Relaxed structures: Mg2Ga2S2Se3

In Mg2Ga2S2Se3, every Ga atom was replaced by Al, Sc or In. Each began in the structure of Mg2Ga2S2Se3, and the atoms and the lattice relaxed within its symmetry.

Mg2Ga2S2Se3 (P-3m1), relaxed in LDA (GPAW):
{"group": "P-3m1", "cell": {"a": 3.788, "c": 15.41}, "sites": [["Ga", "2d", "1/3", "2/3", 0.6733], ["Mg", "2d", "1/3", "2/3", 0.1029], ["S", "2d", "1/3", "2/3", 0.8159], ["Se", "1a", 0, 0, 0], ["Se", "2d", "1/3", "2/3", 0.3991]]}

Mg2Ga2S2Se3 (P-3m1), relaxed in r2SCAN+D3(BJ)-ATM (our DFT code):
{"group": "P-3m1", "cell": {"a": 3.819, "c": 15.702}, "sites": [["Ga", "2d", "1/3", "2/3", 0.677], ["Mg", "2d", "1/3", "2/3", 0.102], ["S", "2d", "1/3", "2/3", 0.8162], ["Se", "1a", 0, 0, 0], ["Se", "2d", "1/3", "2/3", 0.3932]]}

Mg2Al2S2Se3 (P-3m1), relaxed in r2SCAN+D3(BJ)-ATM (our DFT code):
{"group": "P-3m1", "cell": {"a": 3.811, "c": 15.709}, "sites": [["Al", "2d", "1/3", "2/3", 0.6772], ["Mg", "2d", "1/3", "2/3", 0.1018], ["S", "2d", "1/3", "2/3", 0.8148], ["Se", "1a", 0, 0, 0], ["Se", "2d", "1/3", "2/3", 0.3913]]}

Mg2Sc2S2Se3 (P-3m1), unstable to distortion according to a learned potential, relaxed in rVV10 (VASP):
{"group": "P-3m1", "cell": {"a": 4.025, "c": 16.05}, "sites": [["Mg", "2d", "1/3", "2/3", 0.0993], ["S", "2d", "1/3", "2/3", 0.8212], ["Sc", "2d", "1/3", "2/3", 0.6737], ["Se", "1a", 0, 0, 0], ["Se", "2d", "1/3", "2/3", 0.3994]]}

Mg2Sc2S2Se3 (P-3m1), unstable to distortion according to a learned potential, relaxed in r2SCAN+D3(BJ) (our DFT code):
{"group": "P-3m1", "cell": {"a": 3.974, "c": 15.977}, "sites": [["Mg", "2d", "1/3", "2/3", 0.0976], ["S", "2d", "1/3", "2/3", 0.8225], ["Sc", "2d", "1/3", "2/3", 0.6757], ["Se", "1a", 0, 0, 0], ["Se", "2d", "1/3", "2/3", 0.397]]}

Mg2Sc2S2Se3 (P-3m1), unstable to distortion according to a learned potential, relaxed in r2SCAN+D3(BJ)-ATM (our DFT code):
{"group": "P-3m1", "cell": {"a": 3.98, "c": 16.018}, "sites": [["Mg", "2d", "1/3", "2/3", 0.0975], ["S", "2d", "1/3", "2/3", 0.8227], ["Sc", "2d", "1/3", "2/3", 0.6763], ["Se", "1a", 0, 0, 0], ["Se", "2d", "1/3", "2/3", 0.3961]]}

Mg2In2S2Se3 (P-3m1), relaxed in rVV10 (VASP):
{"group": "P-3m1", "cell": {"a": 4.021, "c": 16.227}, "sites": [["In", "2d", "1/3", "2/3", 0.6765], ["Mg", "2d", "1/3", "2/3", 0.0995], ["S", "2d", "1/3", "2/3", 0.826], ["Se", "1a", 0, 0, 0], ["Se", "2d", "1/3", "2/3", 0.4046]]}

Mg2In2S2Se3 (P-3m1), relaxed in r2SCAN+D3(BJ) (our DFT code):
{"group": "P-3m1", "cell": {"a": 3.951, "c": 16.125}, "sites": [["In", "2d", "1/3", "2/3", 0.6782], ["Mg", "2d", "1/3", "2/3", 0.0979], ["S", "2d", "1/3", "2/3", 0.8257], ["Se", "1a", 0, 0, 0], ["Se", "2d", "1/3", "2/3", 0.4008]]}

Mg2In2S2Se3 (P-3m1), relaxed in LDA (GPAW):
{"group": "P-3m1", "cell": {"a": 3.911, "c": 15.783}, "sites": [["In", "2d", "1/3", "2/3", 0.6752], ["Mg", "2d", "1/3", "2/3", 0.0991], ["S", "2d", "1/3", "2/3", 0.8249], ["Se", "1a", 0, 0, 0], ["Se", "2d", "1/3", "2/3", 0.4055]]}

Mg2In2S2Se3 (P-3m1), relaxed in r2SCAN+D3(BJ)-ATM (our DFT code):
{"group": "P-3m1", "cell": {"a": 3.957, "c": 16.17}, "sites": [["In", "2d", "1/3", "2/3", 0.6788], ["Mg", "2d", "1/3", "2/3", 0.0977], ["S", "2d", "1/3", "2/3", 0.8261], ["Se", "1a", 0, 0, 0], ["Se", "2d", "1/3", "2/3", 0.3998]]}

Mg2Sc2S2Se3 (P-3m1), held on the lattice of Mg2Ga2S2Se3, relaxed in HSE06+D3 (VASP):
{"group": "P-3m1", "cell": {"a": 3.815, "c": 15.747}, "sites": [["Mg", "2d", "1/3", "2/3", 0.0982], ["S", "2d", "1/3", "2/3", 0.8202], ["Sc", "2d", "1/3", "2/3", 0.6728], ["Se", "1a", 0, 0, 0], ["Se", "2d", "1/3", "2/3", 0.4071]]}

Mg2Sc2S2Se3 (P-3m1), held on the lattice of Mg2Ga2S2Se3, relaxed in rVV10 (VASP):
{"group": "P-3m1", "cell": {"a": 3.888, "c": 15.763}, "sites": [["Mg", "2d", "1/3", "2/3", 0.1], ["S", "2d", "1/3", "2/3", 0.8191], ["Sc", "2d", "1/3", "2/3", 0.6703], ["Se", "1a", 0, 0, 0], ["Se", "2d", "1/3", "2/3", 0.4085]]}

Mg2Sc2S2Se3 (P-3m1), held on the lattice of Mg2Ga2S2Se3, relaxed in r2SCAN+D3(BJ) (our DFT code):
{"group": "P-3m1", "cell": {"a": 3.813, "c": 15.648}, "sites": [["Mg", "2d", "1/3", "2/3", 0.0987], ["S", "2d", "1/3", "2/3", 0.8193], ["Sc", "2d", "1/3", "2/3", 0.6711], ["Se", "1a", 0, 0, 0], ["Se", "2d", "1/3", "2/3", 0.4085]]}

Mg2Sc2S2Se3 (P-3m1), held on the lattice of Mg2Ga2S2Se3, relaxed in r2SCAN+D3(BJ)-ATM (our DFT code):
{"group": "P-3m1", "cell": {"a": 3.819, "c": 15.702}, "sites": [["Mg", "2d", "1/3", "2/3", 0.0987], ["S", "2d", "1/3", "2/3", 0.8194], ["Sc", "2d", "1/3", "2/3", 0.6715], ["Se", "1a", 0, 0, 0], ["Se", "2d", "1/3", "2/3", 0.4078]]}
